Relaxed point defects in AgMg2GaTe4 (I-42m)

Each is one defect in a periodic cell, named by the atoms that it adds and removes. Nearby atoms may have rearranged, and its site needn't be the most stable one. Unless it was free, the lattice is the bulk crystal's, which may come from another functional.

One interstitial S atom (Ag6Ga6Mg12STe24, charge +2), loosely relaxed in HSE06:
49
Lattice="3.2016 -9.6048 -6.1992 3.2016 9.6048 -6.1992 9.6048 -3.2016 6.1992" pbc="T T T"
Mg 6.393 -3.315 -9.313
Mg 9.381 0.009 -9.31
Mg 5.978 2.899 -9.17
S 7.38 1.096 -8.144
Te 4.887 -1.613 -7.7
Te 11.135 -1.43 -7.711
Te 4.853 4.863 -7.671
Te 7.904 -4.944 -7.649
Ga 6.566 -6.647 -6.201
Ag 9.642 -3.274 -6.234
Ga 6.335 0.002 -6.24
Ga 12.745 -0.031 -6.216
Ga 6.419 6.376 -6.205
Te 14.178 -1.691 -4.799
Te 7.964 -1.466 -4.836
Te 4.891 1.567 -4.765
Te 8.001 -8.174 -4.693
Te 11.217 -4.973 -4.701
Te 11.307 1.505 -4.663
Te 4.831 7.83 -4.719
Te 7.886 4.922 -4.599
Te 5.024 -5.283 -4.364
Mg 9.631 -6.563 -3.117
Mg 12.727 -3.339 -3.089
Mg 6.456 -3.022 -3.142
Mg 3.246 0.034 -3.12
Mg 9.57 -0.007 -3.101
Mg 6.392 3.16 -3.059
Mg 12.769 3.193 -3.015
Mg 9.519 6.473 -2.998
Te 5.78 -6.405 -1.895
Te 8.279 -4.555 -1.648
Te 4.702 -1.709 -1.538
Te 11.136 -1.687 -1.524
Te 1.687 1.611 -1.473
Te 8.076 1.641 -1.514
Te 11.044 4.711 -1.503
Te 11.17 -8.159 -1.428
Ag 12.585 -6.217 -0.117
Ag 6.47 -0.111 -0.097
Ag 12.735 0.015 -0.003
Ga 9.574 3.161 0.007
Ag 12.81 6.309 -0.044
Ga 9.678 -3.08 0.125
Ag 7.043 -5.74 0.708
Te 11.075 1.639 1.514
Te 11.086 -4.697 1.608
Te 8.046 -1.689 1.564
Mg 9.63 -0.048 3.131

One interstitial S atom (Ag6Ga6Mg12STe24, charge +1, atomic moments summing to 0.6 μB), relaxed in HSE06:
49
Lattice="3.2016 -9.6048 -6.1992 3.2016 9.6048 -6.1992 9.6048 -3.2016 6.1992" pbc="T T T"
Mg 6.188 -3.16 -9.404
Mg 9.542 -0.008 -9.293
Te 4.986 4.982 -7.839
Te 7.749 -4.834 -7.722
Te 4.787 -1.497 -7.683
Te 11.23 -1.508 -7.692
Te 7.9 1.538 -7.683
Ag 3.639 2.787 -6.954
Ag 9.446 -3.1 -6.241
Ga 6.371 -0.004 -6.242
Ga 12.754 0.023 -6.193
Ag 9.544 3.237 -6.168
Ga 6.317 -6.399 -6.148
Ag 15.934 -3.181 -6.118
Ga 6.394 6.433 -6.138
Te 7.856 -7.898 -4.653
Te 4.834 -4.83 -4.679
Te 11.058 -4.801 -4.71
Te 7.824 -1.484 -4.657
Te 14.226 -1.512 -4.652
Te 11.234 1.549 -4.69
Te 4.801 7.904 -4.671
Te 4.878 1.508 -4.626
Te 2.654 3.837 -4.564
Te 7.908 4.92 -4.634
Mg 3.216 -6.44 -3.156
Mg 12.708 -3.232 -3.125
Mg 9.531 0.079 -3.115
Mg 12.734 3.23 -3.105
Mg 9.513 -6.399 -3.02
Mg 6.318 -3.178 -3.033
Mg 3.091 0.062 -3.001
Mg 6.359 3.282 -3.033
Te 10.988 -1.714 -1.565
Te 11.084 -8.074 -1.483
Te 4.666 -1.621 -1.451
Te 8.018 -4.676 -1.446
Te 1.546 1.719 -1.416
Te 8.004 1.691 -1.446
Te 11.088 4.725 -1.439
Ag 12.722 -6.382 0.024
Ga 9.412 3.341 -0.01
Ga 9.535 -3.183 0.086
Ag 6.337 0.013 0.077
Te 11.086 -4.678 1.554
Te 8.091 -1.589 1.567
S 10.408 2.362 1.906
Mg 6.412 -3.146 3.145
Mg 9.666 0.152 3.057

One interstitial S atom (Ag6Ga6Mg12STe24), relaxed in HSE06:
49
Lattice="3.2016 -9.6048 -6.1992 3.2016 9.6048 -6.1992 9.6048 -3.2016 6.1992" pbc="T T T"
Mg 6.233 -3.372 -9.334
Mg 9.51 -0.035 -9.296
Te 4.972 4.976 -7.871
Te 4.863 -1.555 -7.683
Te 11.25 -1.499 -7.717
Te 7.879 1.513 -7.677
Te 7.9 -4.827 -7.611
Ag 3.561 2.862 -6.876
Ag 9.408 -2.942 -6.205
Ga 6.33 0.009 -6.184
Ag 9.541 3.221 -6.198
Ga 6.364 6.424 -6.165
Ga 6.411 -6.395 -6.145
Ag 15.925 -3.259 -6.078
Te 4.877 -4.856 -4.679
Te 11.007 -4.685 -4.727
Te 14.252 -1.522 -4.657
Te 11.254 1.544 -4.716
Te 4.804 1.553 -4.674
Te 7.887 4.899 -4.672
Te 7.88 -7.921 -4.599
Te 7.813 -1.414 -4.579
Te 4.773 7.824 -4.624
Mg 3.229 -6.439 -3.156
Mg 12.783 -3.308 -3.132
Mg 9.592 0.088 -3.072
Mg 12.729 3.242 -3.116
Mg 6.318 3.272 -3.063
Mg 9.597 -6.394 -3.046
Mg 6.34 -3.194 -3.024
Mg 3.118 0.054 -3.016
Te 11.038 -1.78 -1.639
Te 11.145 -8.1 -1.493
Te 8.045 -4.71 -1.458
Te 8.003 1.717 -1.481
Te 11.056 4.755 -1.49
Te 4.679 -1.631 -1.448
Te 1.619 1.635 -1.323
Ga 9.582 -9.593 -0.009
Ag 12.754 -6.383 0.035
Ga 9.565 -3.172 0.038
Ga 9.332 3.429 -0.033
Ag 6.344 0.049 0.061
Te 11.092 -4.678 1.54
Te 8.096 -1.597 1.529
Te 11.894 0.786 1.571
S 10.227 2.59 1.905
Mg 6.393 -3.146 3.074
Mg 9.722 0.002 3.134

One interstitial S atom (Ag6Ga6Mg12STe24, charge -1, atomic moments summing to 0.7 μB), relaxed in HSE06:
49
Lattice="3.2016 -9.6048 -6.1992 3.2016 9.6048 -6.1992 9.6048 -3.2016 6.1992" pbc="T T T"
Mg 6.388 -3.129 -9.477
Mg 6.462 3.153 -9.183
Te 7.85 -4.782 -7.822
Te 4.962 -1.505 -7.719
Te 8.117 1.475 -7.707
Te 4.895 4.898 -7.648
Te 11.175 -1.653 -7.226
Ga 6.117 -6.245 -6.493
Ga 6.496 0.034 -6.221
Ag 3.384 -3.036 -6.053
Ga 12.828 0.005 -6
Ag 9.43 -3.447 -5.923
Te 7.592 -7.764 -5.036
Te 4.948 1.575 -4.73
Te 4.99 8.065 -4.677
Te 11.21 -5.12 -4.572
Te 4.872 -4.877 -4.624
Te 14.418 -1.564 -4.604
Te 7.878 -1.516 -4.595
Te 8.025 5.043 -4.617
Te 11.279 1.569 -4.543
S 9.554 -9.618 -3.519
Mg 9.597 -7.022 -3.187
Mg 12.832 -3.319 -3.193
Mg 6.871 -9.663 -3.069
Mg 3.217 0.126 -3.093
Mg 6.446 3.289 -3.121
Mg 6.459 -3.278 -3.007
Mg 9.602 -0.018 -3.023
Mg 12.798 3.286 -2.994
Te 1.429 1.825 -1.796
Te 8.216 -4.995 -1.702
Te 11.239 -1.758 -1.598
Te 11.034 4.875 -1.556
Te 4.729 -1.657 -1.524
Te 8.017 1.673 -1.486
Te 11.238 -7.994 -1.125
Ga 9.774 -3.469 -0.247
Ag 0.073 0.048 -0.085
Ga 9.591 3.25 -0.058
Ga 3.219 -3.159 0.042
Ag 12.744 0.017 0.03
Ag 6.439 -6.319 0.052
Ag 6.341 -0.014 0.15
Te 8.24 -1.957 1.141
Te 10.993 1.661 1.497
Te 11.186 -4.714 1.578
Mg 9.029 0.07 2.936
Mg 6.368 -2.687 3.114

One interstitial S atom (Ag6Ga6Mg12STe24, charge -2), relaxed in HSE06:
49
Lattice="3.2016 -9.6048 -6.1992 3.2016 9.6048 -6.1992 9.6048 -3.2016 6.1992" pbc="T T T"
Mg 6.389 -3.145 -9.474
Mg 6.454 3.166 -9.172
Te 7.81 -4.778 -7.777
Te 4.978 -1.481 -7.737
Te 8.117 1.465 -7.715
Te 4.871 4.879 -7.615
Te 11.166 -1.658 -7.233
Ga 6.035 -6.191 -6.382
Ga 6.499 0.047 -6.203
Ag 3.387 -3.02 -6.116
Ga 12.843 0.02 -6.059
Ga 6.412 6.441 -6.147
Ag 9.429 -3.438 -5.909
Te 7.534 -7.754 -5.089
Te 4.934 1.572 -4.698
Te 4.982 8.062 -4.67
Te 11.207 -5.131 -4.567
Te 4.809 -4.766 -4.559
Te 7.87 -1.514 -4.565
Te 14.421 -1.546 -4.619
Te 11.294 1.558 -4.55
Te 8.013 5.035 -4.607
S 9.545 -9.664 -3.564
Mg 9.562 -7.111 -3.251
Mg 12.833 -3.308 -3.214
Mg 6.937 -9.656 -3.12
Mg 6.415 3.313 -3.092
Mg 9.634 -0.038 -3.008
Mg 3.208 0.155 -3.008
Mg 12.805 3.276 -2.988
Mg 6.492 -3.285 -2.926
Te 1.402 1.887 -1.785
Te 8.27 -5.039 -1.7
Te 11.245 -1.801 -1.573
Te 11.044 4.895 -1.573
Te 4.72 -1.668 -1.498
Te 8.065 1.713 -1.52
Te 11.254 -7.975 -1.174
Ga 9.83 -3.557 -0.167
Ag 0.088 0.057 -0.1
Ga 9.614 3.278 -0.059
Ag 6.44 -6.316 0.036
Ag 6.399 0.043 0.014
Ag 12.713 -0.003 0.051
Te 8.257 -2.027 1.071
Te 10.969 1.656 1.51
Te 11.28 -4.763 1.641
Mg 8.941 0.01 2.884
Mg 6.378 -2.63 3.062
